Relaxed point defects in YScO3 (Ibca)

Each is one defect in a periodic cell, named by the atoms that it adds and removes. Nearby atoms may have rearranged, and its site needn't be the most stable one. Unless it was free, the lattice is the bulk crystal's, which may come from another functional.

One O vacancy (O47Sc16Y16), relaxed in r2SCAN:
79
Lattice="-10.1873 0 0 0 -10.2126 0 0 0 10.2933" pbc="T T T"
Y -2.544 -5.438 -0.001
Y -0.011 -7.659 0.374
Y -5.092 -2.549 0.37
O -1.61 -8.963 1.226
O -8.589 -6.352 1.215
O -3.488 -3.858 1.208
O -6.703 -1.249 1.216
O -6.21 -8.677 1.294
O -3.977 -6.645 1.29
O -9.069 -3.566 1.288
O -1.117 -1.542 1.287
O -8.998 -9.102 1.646
O -1.188 -6.216 1.662
O -6.281 -3.997 1.663
O -3.907 -1.1 1.659
Sc -5.476 -10.211 2.575
Sc -0.379 -10.209 2.571
Sc -7.645 -7.662 2.57
Sc -2.542 -7.659 2.575
Sc -9.806 -5.111 2.571
Sc -4.712 -5.103 2.569
Sc -2.548 -2.551 2.568
Sc -7.644 -2.55 2.574
O -3.91 -9.106 3.482
O -6.278 -6.212 3.476
O -1.189 -4.006 3.48
O -9.001 -1.096 3.49
O -6.712 -8.957 3.948
O -1.111 -8.671 3.863
O -9.068 -6.651 3.861
O -3.485 -6.352 3.932
O -8.585 -3.86 3.926
O -3.974 -3.566 3.855
O -6.217 -1.531 3.863
O -1.607 -1.247 3.927
Y -5.087 -7.658 4.765
Y -0.004 -2.557 4.766
Y -2.552 -9.886 5.14
Y -7.63 -5.423 5.13
Y -2.541 -4.782 5.145
Y -7.646 -0.322 5.165
Y -10.175 -7.668 5.533
Y -5.09 -2.55 5.511
O -3.984 -8.675 6.435
O -6.186 -6.63 6.423
O -1.592 -6.361 6.363
O -6.685 -3.858 6.357
O -1.112 -3.573 6.433
O -9.05 -1.58 6.419
O -3.491 -1.246 6.361
O -8.597 -8.979 6.452
O -1.202 -9.122 6.796
O -8.977 -6.202 6.791
O -3.898 -4 6.804
O -6.277 -1.099 6.807
Sc -2.543 -7.667 7.723
Sc -7.58 -7.613 7.678
Sc -5.455 -5.092 7.722
Sc -0.368 -5.106 7.721
Sc -7.637 -2.553 7.717
Sc -2.55 -2.564 7.718
Sc -9.872 -0.061 7.689
Sc -4.717 -0.003 7.718
O -6.313 -9.097 8.638
O -3.891 -6.216 8.631
O -8.993 -4.002 8.633
O -1.209 -1.145 8.617
O -1.103 -6.652 9.009
O -6.204 -3.561 9.004
O -3.98 -1.538 9.003
O -3.5 -8.969 9.078
O -6.665 -6.332 9.072
O -1.596 -3.872 9.077
O -8.582 -1.241 9.07
Y -5.094 -7.66 9.928
Y -10.183 -2.556 9.924
Y -7.636 -9.901 10.292
Y -7.637 -4.781 10.29
Y -2.535 -0.325 10.285

One O vacancy (O47Sc16Y16, charge -2), loosely relaxed in r2SCAN:
79
Lattice="-10.1873 0 0 0 -10.2126 0 0 0 10.2933" pbc="T T T"
Y -7.74 -9.882 0.028
Y -2.532 -5.44 0.023
Y -0.01 -7.736 0.345
Y -5.106 -2.516 0.355
O -8.59 -6.309 1.24
O -3.53 -3.86 1.197
O -6.727 -1.231 1.217
O -1.704 -8.974 1.29
O -6.221 -8.667 1.305
O -3.984 -6.643 1.301
O -9.069 -3.547 1.274
O -1.215 -1.669 1.277
O -6.292 -3.987 1.648
O -1.186 -6.227 1.669
O -3.93 -1.081 1.657
O -8.996 -8.996 1.813
Sc -0.375 -0.019 2.482
Sc -5.481 -10.197 2.567
Sc -2.526 -7.663 2.601
Sc -7.656 -7.632 2.566
Sc -9.808 -5.115 2.558
Sc -4.731 -5.1 2.566
Sc -7.656 -2.546 2.561
Sc -2.585 -2.533 2.552
O -3.921 -9.112 3.514
O -6.273 -6.182 3.5
O -1.203 -4.013 3.481
O -9.013 -1.111 3.466
O -1.119 -8.655 3.888
O -9.081 -6.617 3.884
O -3.501 -6.351 3.946
O -8.589 -3.854 3.924
O -3.999 -3.581 3.855
O -6.225 -1.522 3.859
O -1.623 -1.25 3.92
O -6.714 -8.94 3.968
Y -5.094 -7.654 4.785
Y -0.017 -2.554 4.76
Y -2.541 -9.887 5.146
Y -7.629 -5.414 5.143
Y -2.54 -4.793 5.137
Y -7.669 -0.313 5.159
Y -10.168 -7.667 5.539
Y -5.09 -2.545 5.499
O -6.664 -3.852 6.337
O -3.986 -8.684 6.442
O -6.162 -6.599 6.426
O -1.594 -6.368 6.366
O -1.106 -3.605 6.421
O -9.048 -1.592 6.394
O -3.493 -1.257 6.352
O -8.593 -8.967 6.463
O -1.201 -9.111 6.811
O -8.976 -6.184 6.787
O -3.895 -4.019 6.777
O -6.271 -1.082 6.772
Sc -2.529 -7.67 7.744
Sc -7.601 -7.626 7.735
Sc -5.44 -5.102 7.723
Sc -0.361 -5.117 7.741
Sc -7.644 -2.55 7.683
Sc -2.549 -2.602 7.72
Sc -4.726 -0.006 7.723
Sc -9.881 -0.008 7.78
O -1.21 -1.246 8.477
O -6.312 -9.102 8.648
O -3.873 -6.218 8.644
O -8.992 -3.986 8.616
O -1.124 -6.659 9.016
O -6.195 -3.556 8.989
O -3.963 -1.542 8.995
O -8.463 -1.257 9.01
O -3.504 -8.979 9.074
O -6.597 -6.304 9.082
O -1.581 -3.884 9.095
Y -5.094 -7.68 9.941
Y -10.141 -2.479 9.912
Y -2.424 -0.316 10.215
Y -7.649 -4.789 10.266

One O vacancy (O47Sc16Y16, charge -4), loosely relaxed in r2SCAN:
79
Lattice="-10.1873 0 0 0 -10.2126 0 0 0 10.2933" pbc="T T T"
Y -7.72 -9.891 0.019
Y -2.531 -5.423 0.017
Y -0.018 -7.734 0.333
Y -5.117 -2.52 0.365
O -8.62 -6.31 1.219
O -3.532 -3.859 1.212
O -6.74 -1.242 1.228
O -1.708 -8.955 1.269
O -6.221 -8.663 1.268
O -3.996 -6.609 1.286
O -9.095 -3.577 1.276
O -1.231 -1.671 1.276
O -6.303 -4.011 1.649
O -1.19 -6.2 1.651
O -3.943 -1.102 1.697
O -9.01 -8.994 1.77
Sc -7.647 -7.643 2.519
Sc -0.369 -0.021 2.466
Sc -2.544 -7.638 2.605
Sc -9.827 -5.116 2.562
Sc -4.735 -5.109 2.589
Sc -7.703 -2.529 2.577
Sc -2.599 -2.53 2.568
Sc -5.486 -0.031 2.669
O -3.92 -8.995 3.357
O -9.038 -1.102 3.444
O -6.28 -6.211 3.488
O -1.213 -4.004 3.5
O -6.846 -8.956 3.861
O -1.147 -8.633 3.88
O -9.088 -6.616 3.868
O -8.632 -3.861 3.934
O -3.994 -3.574 3.874
O -6.34 -1.676 3.87
O -1.635 -1.234 3.916
O -3.519 -6.337 3.961
Y -5.154 -7.764 4.791
Y -0.018 -2.518 4.775
Y -2.641 -9.871 5.083
Y -7.616 -5.412 5.122
Y -2.543 -4.8 5.158
Y -7.518 -0.307 5.253
Y -10.155 -7.695 5.518
Y -5.038 -2.46 5.514
O -6.639 -3.873 6.321
O -3.819 -8.476 6.427
O -6.16 -6.603 6.416
O -1.534 -6.358 6.362
O -1.088 -3.604 6.43
O -9.018 -1.595 6.398
O -3.381 -1.237 6.437
O -8.581 -8.977 6.47
O -1.17 -9.137 6.796
O -8.958 -6.185 6.764
O -3.883 -4.001 6.789
O -6.268 -1.239 6.961
Sc -4.751 -10.131 7.563
Sc -2.472 -7.685 7.736
Sc -7.584 -7.633 7.719
Sc -5.428 -5.106 7.709
Sc -0.341 -5.113 7.735
Sc -7.625 -2.593 7.687
Sc -2.56 -2.586 7.767
Sc -9.874 -0.03 7.764
O -1.19 -1.243 8.514
O -6.308 -9.084 8.618
O -3.853 -6.203 8.648
O -8.989 -4.018 8.645
O -1.087 -6.623 9.022
O -6.186 -3.601 9.007
O -3.931 -1.598 9.045
O -8.463 -1.283 9.021
O -3.491 -8.979 9.052
O -6.585 -6.314 9.079
O -1.557 -3.883 9.111
Y -5.073 -7.689 9.932
Y -10.134 -2.483 9.926
Y -2.449 -0.319 10.212
Y -7.644 -4.808 10.277

One O vacancy (O47Sc16Y16, charge -3, atomic moments summing to 0.6 μB), loosely relaxed in r2SCAN:
79
Lattice="-10.1873 0 0 0 -10.2126 0 0 0 10.2933" pbc="T T T"
Y -2.538 -5.425 0.002
Y -0.014 -7.694 0.32
Y -5.107 -2.533 0.375
O -8.615 -6.335 1.22
O -3.499 -3.851 1.215
O -6.723 -1.243 1.228
O -1.654 -8.951 1.254
O -6.219 -8.66 1.266
O -3.99 -6.607 1.285
O -9.096 -3.592 1.28
O -1.13 -1.555 1.283
O -9.016 -9.094 1.641
O -1.188 -6.196 1.641
O -6.292 -4.013 1.66
O -3.915 -1.107 1.691
Sc -7.645 -7.669 2.517
Sc -0.392 -10.194 2.565
Sc -2.557 -7.627 2.585
Sc -9.824 -5.122 2.566
Sc -4.726 -5.107 2.592
Sc -7.696 -2.527 2.582
Sc -2.57 -2.533 2.571
Sc -5.478 -0.044 2.677
O -3.918 -8.989 3.341
O -6.283 -6.231 3.47
O -1.205 -3.996 3.494
O -9.035 -1.087 3.473
O -6.853 -8.973 3.858
O -1.132 -8.661 3.866
O -9.083 -6.642 3.857
O -8.628 -3.865 3.93
O -3.975 -3.556 3.87
O -6.346 -1.685 3.878
O -1.624 -1.231 3.923
O -3.511 -6.335 3.955
Y -5.156 -7.761 4.785
Y -0.007 -2.526 4.782
Y -2.661 -9.875 5.079
Y -7.615 -5.414 5.113
Y -2.543 -4.792 5.162
Y -7.522 -0.311 5.264
Y -10.159 -7.697 5.517
Y -5.043 -2.458 5.516
O -6.657 -3.867 6.335
O -3.834 -8.486 6.426
O -6.169 -6.603 6.41
O -1.536 -6.362 6.354
O -1.092 -3.591 6.433
O -9.018 -1.603 6.42
O -3.386 -1.227 6.445
O -8.6 -8.988 6.483
O -1.185 -9.156 6.762
O -8.959 -6.195 6.753
O -3.887 -3.987 6.795
O -6.275 -1.229 6.982
Sc -4.751 -10.126 7.571
Sc -2.47 -7.696 7.736
Sc -7.585 -7.612 7.702
Sc -5.433 -5.096 7.707
Sc -0.342 -5.117 7.719
Sc -7.626 -2.587 7.712
Sc -9.913 -0.059 7.709
Sc -2.573 -2.569 7.766
O -6.316 -9.074 8.617
O -3.856 -6.202 8.642
O -1.2 -1.209 8.592
O -8.99 -4.033 8.65
O -1.082 -6.607 9.01
O -6.191 -3.592 9.018
O -3.941 -1.594 9.049
O -3.509 -8.974 9.057
O -6.587 -6.307 9.069
O -1.568 -3.882 9.098
O -8.551 -1.28 9.086
Y -5.076 -7.668 9.927
Y -10.168 -2.557 9.926
Y -2.496 -0.307 10.239
Y -7.653 -9.89 10.276
Y -7.637 -4.813 10.286

One O vacancy (O47Sc16Y16, charge -1, atomic moments summing to 0.6 μB), loosely relaxed in r2SCAN:
79
Lattice="-10.1873 0 0 0 -10.2126 0 0 0 10.2933" pbc="T T T"
Y -2.537 -5.444 0.008
Y 0 -7.697 0.329
Y -5.094 -2.527 0.364
O -8.583 -6.334 1.239
O -3.496 -3.854 1.2
O -6.712 -1.234 1.216
O -1.647 -8.967 1.27
O -6.218 -8.672 1.3
O -3.98 -6.642 1.296
O -9.066 -3.564 1.281
O -1.121 -1.562 1.282
O -9.003 -9.079 1.697
O -1.182 -6.225 1.658
O -6.281 -3.987 1.66
O -3.903 -1.084 1.653
Sc -5.478 -10.202 2.569
Sc -0.388 -10.2 2.563
Sc -7.655 -7.656 2.567
Sc -2.535 -7.657 2.581
Sc -9.802 -5.122 2.562
Sc -4.719 -5.099 2.568
Sc -7.647 -2.545 2.567
Sc -2.552 -2.539 2.553
O -3.918 -9.103 3.494
O -6.277 -6.202 3.481
O -1.191 -4.005 3.473
O -9.007 -1.095 3.49
O -3.976 -3.563 3.849
O -1.114 -8.669 3.878
O -9.073 -6.645 3.873
O -3.494 -6.348 3.938
O -8.584 -3.858 3.921
O -6.223 -1.526 3.863
O -1.613 -1.246 3.924
O -6.717 -8.951 3.96
Y -5.094 -7.653 4.778
Y -0.004 -2.557 4.766
Y -2.56 -9.887 5.141
Y -7.628 -5.421 5.137
Y -2.536 -4.787 5.138
Y -7.656 -0.316 5.176
Y -10.17 -7.672 5.538
Y -5.093 -2.549 5.505
O -3.991 -8.683 6.439
O -6.172 -6.606 6.425
O -1.59 -6.37 6.359
O -6.677 -3.853 6.351
O -1.109 -3.589 6.424
O -9.043 -1.596 6.415
O -3.494 -1.254 6.356
O -8.607 -8.979 6.477
O -1.211 -9.128 6.789
O -8.977 -6.194 6.781
O -3.893 -4.01 6.785
O -6.274 -1.094 6.799
Sc -2.526 -7.676 7.74
Sc -7.604 -7.608 7.725
Sc -5.443 -5.098 7.723
Sc -0.363 -5.119 7.725
Sc -7.641 -2.551 7.71
Sc -2.555 -2.588 7.715
Sc -9.908 -0.042 7.73
Sc -4.722 -0.005 7.722
O -6.317 -9.1 8.644
O -3.872 -6.22 8.637
O -8.989 -4.006 8.625
O -1.215 -1.22 8.553
O -1.112 -6.645 9.002
O -6.198 -3.552 9.001
O -3.968 -1.537 9
O -3.511 -8.975 9.075
O -6.597 -6.3 9.076
O -1.591 -3.886 9.082
O -8.547 -1.266 9.068
Y -5.093 -7.668 9.934
Y -10.172 -2.554 9.912
Y -2.467 -0.307 10.24
Y -7.682 -9.884 10.286
Y -7.636 -4.794 10.279

One O vacancy (O47Sc16Y16, charge +2), relaxed in HSE06:
79
Lattice="-10.1873 0 0 0 -10.2126 0 0 0 10.2933" pbc="T T T"
Y -0.042 -7.573 0.248
Y -5.1 -2.559 0.362
O -1.347 -9.037 1.216
O -8.583 -6.466 1.206
O -3.521 -3.879 1.214
O -6.713 -1.245 1.188
O -6.401 -8.67 1.262
O -3.973 -6.678 1.292
O -9.078 -3.62 1.287
O -1.183 -1.621 1.309
O -1.196 -6.22 1.628
O -6.292 -4.004 1.659
O -3.931 -1.096 1.655
Sc -7.636 -2.567 2.546
Sc -5.508 -10.206 2.569
Sc -2.529 -7.649 2.586
Sc -9.837 -5.104 2.579
Sc -4.684 -5.084 2.571
Sc -2.6 -2.603 2.57
Sc -7.455 -7.439 2.659
Sc -0.593 -0.17 2.684
O -9.058 -0.987 3.392
O -3.913 -9.093 3.473
O -6.234 -6.15 3.536
O -1.19 -4.014 3.494
O -6.248 -1.503 3.847
O -6.698 -8.898 3.935
O -1.128 -8.714 3.871
O -9.024 -6.641 3.855
O -3.456 -6.362 3.919
O -8.59 -3.825 3.937
O -3.99 -3.582 3.86
O -1.671 -1.287 3.965
Y -5.051 -7.644 4.813
Y -0.004 -2.565 4.786
Y -2.566 -9.868 5.184
Y -7.657 -5.394 5.192
Y -2.554 -4.777 5.16
Y -7.65 -0.29 5.153
Y 0.001 -7.666 5.52
Y -5.106 -2.54 5.508
O -8.595 -8.958 6.41
O -3.962 -8.664 6.448
O -6.223 -6.63 6.435
O -1.6 -6.352 6.358
O -6.69 -3.846 6.364
O -1.119 -3.559 6.422
O -9.075 -1.52 6.399
O -3.5 -1.24 6.365
O -1.187 -9.097 6.824
O -9.005 -6.216 6.811
O -3.916 -3.983 6.804
O -6.284 -1.097 6.807
Sc -2.558 -7.652 7.713
Sc -7.623 -7.614 7.691
Sc -5.467 -5.086 7.723
Sc -0.392 -5.08 7.7
Sc -7.652 -2.576 7.7
Sc -2.558 -2.555 7.72
Sc -9.83 -0.024 7.72
Sc -4.679 -0.02 7.703
O -6.219 -9.09 8.574
O -3.921 -6.211 8.639
O -9.016 -4.015 8.631
O -1.189 -1.122 8.647
O -1.128 -6.619 8.992
O -6.233 -3.57 9.011
O -3.975 -1.526 9.014
O -8.601 -1.287 9.047
O -3.464 -8.945 9.116
O -9.033 -8.745 9.117
O -6.697 -6.354 9.075
O -1.616 -3.865 9.065
Y -5.092 -7.64 9.922
Y -0.014 -2.582 9.925
Y -7.469 -9.971 10.058
Y -2.577 -5.418 10.276
Y -7.648 -4.793 10.28
Y -2.535 -0.334 10.288

One O vacancy (O47Sc16Y16, charge +1, atomic moments summing to 0.4 μB), relaxed in HSE06:
79
Lattice="-10.1873 0 0 0 -10.2126 0 0 0 10.2933" pbc="T T T"
Y -0.022 -7.637 0.315
Y -5.104 -2.556 0.366
O -1.503 -9.001 1.222
O -8.581 -6.425 1.204
O -3.511 -3.873 1.213
O -6.708 -1.24 1.196
O -6.299 -8.664 1.276
O -3.971 -6.66 1.288
O -9.078 -3.602 1.284
O -1.169 -1.591 1.298
O -1.185 -6.224 1.64
O -6.289 -4.001 1.658
O -3.927 -1.104 1.657
Sc -5.494 -10.207 2.57
Sc -2.539 -7.661 2.575
Sc -7.509 -7.513 2.628
Sc -9.825 -5.108 2.575
Sc -4.693 -5.091 2.569
Sc -7.647 -2.555 2.554
Sc -2.582 -2.582 2.569
Sc -0.507 -0.109 2.628
O -9.042 -1.061 3.448
O -3.912 -9.099 3.483
O -6.255 -6.181 3.511
O -1.188 -4.008 3.491
O -6.236 -1.518 3.849
O -6.692 -8.925 3.936
O -1.123 -8.704 3.862
O -9.038 -6.634 3.857
O -3.473 -6.358 3.925
O -8.586 -3.841 3.933
O -3.984 -3.577 3.86
O -1.639 -1.264 3.941
Y -5.065 -7.65 4.803
Y -0.003 -2.562 4.78
Y -7.652 -0.306 5.139
Y -2.558 -9.875 5.167
Y -7.651 -5.408 5.177
Y -2.552 -4.778 5.155
Y -10.186 -7.663 5.509
Y -5.102 -2.545 5.51
O -8.59 -8.959 6.374
O -3.967 -8.67 6.443
O -6.218 -6.631 6.432
O -1.602 -6.353 6.362
O -6.694 -3.848 6.363
O -1.122 -3.566 6.428
O -9.072 -1.526 6.412
O -3.496 -1.243 6.361
O -1.185 -9.098 6.81
O -9.008 -6.214 6.806
O -3.914 -3.989 6.802
O -6.282 -1.099 6.798
Sc -2.549 -7.659 7.718
Sc -7.638 -7.638 7.705
Sc -5.47 -5.095 7.722
Sc -0.388 -5.094 7.713
Sc -7.647 -2.559 7.707
Sc -2.553 -2.555 7.72
Sc -9.818 -0.006 7.715
Sc -4.701 -0.011 7.712
O -6.256 -9.1 8.612
O -3.912 -6.213 8.636
O -9.013 -4.001 8.632
O -1.187 -1.114 8.638
O -9.049 -8.691 9.035
O -1.118 -6.642 9.012
O -6.227 -3.57 9.009
O -3.978 -1.535 9.008
O -3.481 -8.959 9.095
O -6.696 -6.352 9.075
O -1.607 -3.862 9.075
O -8.588 -1.258 9.055
Y -5.092 -7.648 9.917
Y -0.003 -2.555 9.924
Y -7.567 -9.92 10.179
Y -2.559 -5.429 10.284
Y -7.648 -4.786 10.283
Y -2.546 -0.336 10.288

One O vacancy (O47Sc16Y16), relaxed in HSE06:
79
Lattice="-10.1873 0 0 0 -10.2126 0 0 0 10.2933" pbc="T T T"
Y -2.543 -5.441 0.002
Y -2.549 -0.334 0.004
Y 0 -7.669 0.353
Y -5.098 -2.556 0.372
O -1.574 -8.981 1.223
O -8.581 -6.393 1.211
O -3.502 -3.873 1.217
O -6.696 -1.248 1.205
O -6.252 -8.676 1.283
O -3.972 -6.654 1.287
O -9.074 -3.587 1.285
O -1.167 -1.583 1.298
O -1.179 -6.227 1.654
O -6.286 -4.001 1.656
O -3.922 -1.11 1.662
Sc -5.485 -10.207 2.572
Sc -2.539 -7.669 2.574
Sc -7.568 -7.589 2.606
Sc -9.813 -5.112 2.575
Sc -4.703 -5.1 2.572
Sc -2.564 -2.566 2.576
Sc -7.655 -2.544 2.563
Sc -0.424 -0.056 2.58
O -3.909 -9.104 3.489
O -6.261 -6.195 3.505
O -1.185 -4.012 3.495
O -9.031 -1.105 3.485
O -6.678 -8.946 3.943
O -1.123 -8.694 3.861
O -9.052 -6.625 3.864
O -3.477 -6.355 3.929
O -8.583 -3.849 3.932
O -3.984 -3.577 3.866
O -6.227 -1.527 3.853
O -1.631 -1.272 3.948
Y -5.074 -7.652 4.791
Y -0.006 -2.561 4.78
Y -7.654 -0.317 5.132
Y -2.547 -9.885 5.152
Y -7.641 -5.419 5.16
Y -2.55 -4.777 5.154
Y -10.182 -7.661 5.505
Y -5.099 -2.545 5.516
O -8.584 -8.96 6.357
O -3.966 -8.674 6.437
O -6.208 -6.628 6.432
O -1.603 -6.355 6.359
O -6.696 -3.849 6.363
O -1.123 -3.572 6.439
O -9.071 -1.53 6.422
O -3.495 -1.244 6.367
O -1.181 -9.101 6.805
O -9.006 -6.208 6.8
O -3.914 -3.991 6.808
O -6.281 -1.099 6.797
Sc -9.806 -10.207 7.717
Sc -7.638 -7.655 7.717
Sc -2.54 -7.661 7.72
Sc -5.473 -5.1 7.723
Sc -0.381 -5.103 7.722
Sc -2.547 -2.553 7.726
Sc -7.644 -2.549 7.711
Sc -4.709 -0.002 7.717
O -6.264 -9.085 8.609
O -3.908 -6.214 8.638
O -9.008 -3.994 8.636
O -1.186 -1.108 8.637
O -9.049 -8.663 8.996
O -1.119 -6.65 9.006
O -6.223 -3.567 9.009
O -3.975 -1.537 9.01
O -3.486 -8.965 9.085
O -6.693 -6.347 9.078
O -1.604 -3.859 9.086
O -8.581 -1.248 9.053
Y -5.094 -7.658 9.918
Y -10.183 -2.538 9.93
Y -7.607 -9.915 10.243
Y -7.648 -4.782 10.289

One O vacancy (O47Sc16Y16, charge -1, atomic moments summing to 0.5 μB), relaxed in HSE06:
79
Lattice="-10.1873 0 0 0 -10.2126 0 0 0 10.2933" pbc="T T T"
Y -2.539 -5.437 0.011
Y -2.534 -0.343 0.006
Y -0.005 -7.699 0.363
Y -5.101 -2.557 0.37
O -1.614 -8.978 1.236
O -8.586 -6.396 1.211
O -3.519 -3.879 1.221
O -6.69 -1.251 1.201
O -6.268 -8.679 1.29
O -3.983 -6.65 1.289
O -9.075 -3.597 1.285
O -1.241 -1.661 1.286
O -6.292 -4.009 1.645
O -1.181 -6.228 1.654
O -3.936 -1.104 1.661
Sc -0.344 -0.046 2.512
Sc -5.485 -10.205 2.571
Sc -2.529 -7.674 2.591
Sc -7.606 -7.614 2.613
Sc -9.817 -5.117 2.575
Sc -4.716 -5.105 2.575
Sc -2.569 -2.556 2.576
Sc -7.676 -2.535 2.551
O -3.915 -9.107 3.493
O -6.262 -6.184 3.527
O -1.19 -4.022 3.502
O -9.013 -1.139 3.485
O -6.222 -1.525 3.848
O -1.159 -8.645 3.881
O -9.064 -6.587 3.879
O -3.484 -6.35 3.936
O -8.582 -3.847 3.932
O -3.995 -3.588 3.875
O -1.624 -1.273 3.946
O -6.656 -8.944 3.953
Y -5.074 -7.649 4.794
Y -0.012 -2.56 4.772
Y -2.535 -9.885 5.136
Y -7.662 -0.312 5.109
Y -7.638 -5.414 5.159
Y -2.551 -4.779 5.157
Y -10.177 -7.66 5.496
Y -5.093 -2.54 5.514
O -8.575 -8.958 6.356
O -3.96 -8.675 6.439
O -6.201 -6.623 6.439
O -1.603 -6.353 6.367
O -6.682 -3.849 6.356
O -1.118 -3.577 6.443
O -9.075 -1.527 6.401
O -3.487 -1.246 6.367
O -1.174 -9.099 6.806
O -9.002 -6.202 6.808
O -3.909 -3.993 6.813
O -6.276 -1.094 6.78
Sc -9.793 -10.199 7.715
Sc -7.631 -7.664 7.725
Sc -2.534 -7.664 7.723
Sc -5.467 -5.103 7.727
Sc -0.376 -5.097 7.737
Sc -2.531 -2.554 7.734
Sc -7.643 -2.549 7.693
Sc -4.71 -0.001 7.717
O -6.264 -9.09 8.609
O -3.907 -6.219 8.644
O -9.004 -3.981 8.638
O -1.179 -1.113 8.612
O -9.037 -8.63 8.983
O -1.12 -6.652 9.013
O -6.221 -3.572 9.005
O -3.971 -1.541 9.01
O -8.535 -1.237 8.987
O -3.484 -8.97 9.085
O -6.685 -6.349 9.084
O -1.595 -3.853 9.098
Y -5.1 -7.672 9.927
Y -10.15 -2.476 9.954
Y -7.665 -9.93 10.283
Y -7.654 -4.787 10.287

One O vacancy (O47Sc16Y16, charge -2, atomic moments summing to 1.1 μB), relaxed in HSE06:
79
Lattice="-10.1873 0 0 0 -10.2126 0 0 0 10.2933" pbc="T T T"
Y -2.54 -5.427 0.013
Y -0.07 -7.768 0.308
Y -5.085 -2.539 0.365
O -8.595 -6.417 1.196
O -3.519 -3.869 1.221
O -6.692 -1.25 1.199
O -1.658 -8.989 1.308
O -6.274 -8.681 1.294
O -3.996 -6.638 1.298
O -9.076 -3.6 1.275
O -1.225 -1.656 1.272
O -6.29 -4.005 1.644
O -1.193 -6.242 1.652
O -3.93 -1.098 1.668
Sc -0.365 -0.022 2.544
Sc -5.482 -10.202 2.572
Sc -2.542 -7.67 2.598
Sc -7.63 -7.618 2.609
Sc -9.827 -5.133 2.554
Sc -4.723 -5.101 2.578
Sc -7.676 -2.536 2.552
Sc -2.571 -2.535 2.558
O -3.927 -9.104 3.499
O -6.267 -6.185 3.528
O -1.192 -4.03 3.495
O -9.019 -1.149 3.476
O -6.234 -1.525 3.849
O -1.175 -8.64 3.886
O -9.07 -6.568 3.87
O -3.5 -6.348 3.944
O -8.579 -3.846 3.924
O -3.996 -3.584 3.873
O -1.62 -1.27 3.939
O -6.653 -8.945 3.962
Y -5.075 -7.653 4.808
Y -0.011 -2.565 4.772
Y -2.551 -9.89 5.133
Y -7.691 -0.305 5.118
Y -7.634 -5.404 5.155
Y -2.551 -4.795 5.161
Y -10.169 -7.661 5.476
Y -5.104 -2.542 5.51
O -8.578 -8.943 6.367
O -3.963 -8.702 6.442
O -6.184 -6.602 6.434
O -1.582 -6.366 6.37
O -6.691 -3.841 6.359
O -1.126 -3.589 6.428
O -9.068 -1.556 6.398
O -3.501 -1.26 6.352
O -1.17 -9.12 6.73
O -8.991 -6.189 6.787
O -3.918 -4.008 6.798
O -6.286 -1.091 6.779
Sc -4.722 -10.21 7.714
Sc -7.617 -7.656 7.716
Sc -5.454 -5.101 7.736
Sc -0.374 -5.1 7.723
Sc -2.538 -2.565 7.727
Sc -7.667 -2.527 7.681
Sc -9.868 -10.112 7.808
Sc -2.44 -7.744 7.798
O -1.194 -1.199 8.547
O -6.266 -9.082 8.596
O -9.002 -3.979 8.634
O -3.899 -6.212 8.675
O -8.945 -8.56 8.993
O -1.092 -6.576 9.018
O -6.217 -3.565 9.011
O -3.961 -1.541 9.003
O -8.554 -1.227 9.011
O -3.567 -8.986 9.095
O -6.672 -6.333 9.076
O -1.604 -3.855 9.095
Y -5.106 -7.66 9.929
Y -10.162 -2.497 9.935
Y -2.455 -0.294 10.224
Y -7.641 -9.92 10.264
Y -7.656 -4.794 10.284

One O vacancy (O47Sc16Y16, charge -3, atomic moments summing to 0.6 μB), relaxed in HSE06:
79
Lattice="-10.1873 0 0 0 -10.2126 0 0 0 10.2933" pbc="T T T"
Y -7.712 -9.905 0.014
Y -2.535 -5.419 0.02
Y -0.088 -7.807 0.308
Y -5.087 -2.519 0.359
O -8.589 -6.385 1.205
O -3.542 -3.87 1.218
O -6.705 -1.241 1.201
O -1.717 -8.995 1.339
O -6.268 -8.669 1.304
O -3.997 -6.634 1.306
O -9.076 -3.585 1.268
O -1.273 -1.714 1.265
O -6.296 -3.996 1.641
O -1.196 -6.246 1.658
O -3.954 -1.104 1.695
Sc -9.823 -5.139 2.544
Sc -7.681 -2.535 2.546
Sc -0.368 -0.048 2.48
Sc -5.49 -10.2 2.574
Sc -2.537 -7.669 2.613
Sc -7.638 -7.613 2.592
Sc -4.729 -5.101 2.577
Sc -2.598 -2.527 2.554
O -3.935 -9.107 3.515
O -6.263 -6.175 3.532
O -1.195 -4.047 3.496
O -9.03 -1.149 3.456
O -1.171 -8.63 3.901
O -9.067 -6.579 3.87
O -8.579 -3.855 3.913
O -4.003 -3.598 3.876
O -6.242 -1.526 3.851
O -1.632 -1.275 3.935
O -6.672 -8.938 3.968
O -3.509 -6.352 3.957
Y -5.081 -7.659 4.813
Y -0.02 -2.572 4.757
Y -2.543 -9.891 5.137
Y -7.701 -0.314 5.128
Y -7.631 -5.405 5.154
Y -2.548 -4.804 5.162
Y -10.165 -7.661 5.488
Y -5.099 -2.544 5.505
O -6.668 -3.852 6.348
O -3.499 -1.268 6.345
O -8.576 -8.945 6.377
O -3.969 -8.713 6.442
O -6.175 -6.6 6.435
O -1.572 -6.366 6.376
O -1.124 -3.6 6.42
O -9.031 -1.627 6.351
O -1.171 -9.113 6.733
O -8.984 -6.179 6.784
O -3.913 -4.018 6.793
O -6.276 -1.088 6.76
Sc -4.724 -10.211 7.719
Sc -7.599 -7.661 7.717
Sc -5.444 -5.103 7.741
Sc -0.371 -5.092 7.733
Sc -2.536 -2.575 7.727
Sc -7.672 -2.527 7.657
Sc -2.42 -7.755 7.819
Sc -9.906 -10.06 7.913
O -1.188 -1.231 8.475
O -6.264 -9.09 8.601
O -8.997 -3.969 8.633
O -3.894 -6.21 8.692
O -8.907 -8.479 9.011
O -1.085 -6.56 9.028
O -6.201 -3.573 9.008
O -3.949 -1.543 9.001
O -8.491 -1.217 8.961
O -3.574 -8.992 9.094
O -6.656 -6.329 9.081
O -1.601 -3.851 9.099
Y -5.105 -7.671 9.936
Y -10.137 -2.439 9.932
Y -2.385 -0.276 10.184
Y -7.658 -4.786 10.274
